Relaxed point defects in NiPd5 (P4/mmm)

Each is one defect in a periodic cell, named by the atoms that it adds and removes. Nearby atoms may have rearranged, and its site needn't be the most stable one. Unless it was free, the lattice is the bulk crystal's, which may come from another functional.

One interstitial H atom (HNi8Pd40, net moment 21.5 μB), relaxed in r2SCAN with the lattice free:
49
Lattice="-5.4973 -5.4947 0 5.4973 0 -11.435 21.989 0 -22.87" pbc="T T T"
Pd 21.992 -2.687 -30.629
Pd 24.731 -0.006 -30.586
Pd 17.859 -4.122 -28.58
Pd 23.369 -1.366 -28.593
Pd 20.564 -4.122 -28.539
Pd 16.495 -5.493 -26.597
Pd 19.233 -2.744 -26.585
Pd 15.126 -4.122 -24.569
Pd 17.863 -4.122 -24.569
Pd 17.867 -1.372 -24.596
Pd 20.62 -1.377 -24.596
Ni 13.751 -5.489 -22.882
Ni 13.751 -2.755 -22.882
Ni 16.495 -2.751 -22.87
Pd 15.115 -1.367 -21.197
Pd 17.874 -1.367 -21.197
Pd 12.369 -4.122 -21.147
Pd 15.112 -4.122 -21.149
Pd 10.998 -5.486 -19.15
Pd 10.998 -2.758 -19.15
Pd 13.737 -2.743 -19.151
Pd 13.756 -0.006 -19.151
Pd 9.621 -1.383 -17.158
Pd 12.375 -1.383 -17.158
Pd 15.118 -1.366 -17.158
Pd 6.928 -4.122 -17.104
Pd 9.634 -4.122 -17.145
Pd 10.998 -2.75 -15.162
Pd 8.259 -2.744 -15.15
Pd 10.998 -0.007 -15.158
Pd 13.756 -0.005 -15.15
Pd 6.872 -1.377 -13.161
Pd 9.626 -1.372 -13.161
Pd 4.124 -4.122 -13.138
Pd 6.877 -4.122 -13.138
Ni 2.747 -5.489 -11.447
Ni 5.5 -5.489 -11.444
Ni 5.5 -2.755 -11.444
Pd 4.121 -1.382 -9.762
Pd 6.88 -1.382 -9.762
Pd 1.386 -4.122 -9.714
Pd 4.128 -4.122 -9.712
Pd 5.5 -0.062 -7.759
Pd 2.761 -2.743 -7.716
H 0.003 -4.122 -6.721
Pd 0.003 -2.741 -3.723
Pd 2.742 -0.005 -3.715
Ni -5.494 -5.492 0
Ni -2.75 -2.755 -0.012
